Crystal record: CaHgPH (P63mc)

CaHgPH was built from CaZnPH (P63mc; itself a constructed crystal) by replacing Zn by Hg.

How was it computed?
PBEsol: plane-wave DFT (GPAW), gave the structure
HSE06: hybrid DFT (VASP), at the PBEsol geometry
MACE-MPA-0: machine-learned potential, relaxed for itself

Computing times, on virtual CPUs of a shared Intel Xeon server
Method | k-points | One run
PBEsol (GPAW) | 10×10×4 | 2.3 min on 2 CPUs
r2SCAN (Quantum ESPRESSO) | 10×10×4 | not given
MS-B86bl (VASP) | 10×10×4 | not given
HSE06 (VASP) | 10×10×4 | not given
DD-RSH-CAM (VASP) | 6×6×2 | not given
MACE-MPA-0 | n/a | under 1 s on 1 CPU
One run is the wall time to compute the 8-atom cell from scratch, at fixed geometry with those k-points, plus any analysis of its bands, orbitals and charges, which differs between methods. HSE06 (VASP) takes its exact exchange from every second k-point along each axis. One run of DD-RSH-CAM (VASP) leaves out the run for its permittivity.

The HSE06 k-mesh misses a band edge, which was reached by a step of 0.24 eV along the PBEsol bands. Spin-orbit coupling is left out of the properties listed below, though the crystal holds Hg. The formation energy's elemental references include orthorhombic P.

Where are the atoms?
Hexagonal, P63mc (No. 186), with a = 4.217 Å, c = 9.543 Å
H 2a (0, 0, 0.053)
P 2b (1/3, 2/3, 0.332)
Ca 2b (1/3, 2/3, 0.002)
Hg 2a (0, 0, 0.244)

Ca has 3 H at 2.48 Å; Hg has 1 H at 1.82 and 3 P at 2.58 Å.

What does the calculation predict?
Property | Method and value
Band gap (eV) | PBEsol gives 0.75, HSE06 gives 1.38
Formation energy (eV/atom) | PBEsol gives −0.517, MACE-MPA-0 gives −0.446
Volume per atom (Å³) | PBEsol gives 18.37, MACE-MPA-0 gives 19.47
Bulk modulus (GPa) | MACE-MPA-0 gives 53
Harmonic-mean electron mass (m_e) | PBEsol gives 0.309
Harmonic-mean hole mass (m_e) | PBEsol gives 0.39

In PBEsol the gap is indirect; the conduction edge is mainly Hg s, P p and P s. MS-B86bl in the program VASP disagrees on the harmonic-mean electron mass, giving 0.129 m_e. LDA in the program VASP disagrees on the harmonic-mean electron mass, giving 0.429 m_e.

What is known of its stability?
At 0 K, MACE-MPA-0 finds no imaginary vibration in a supercell of 32 atoms.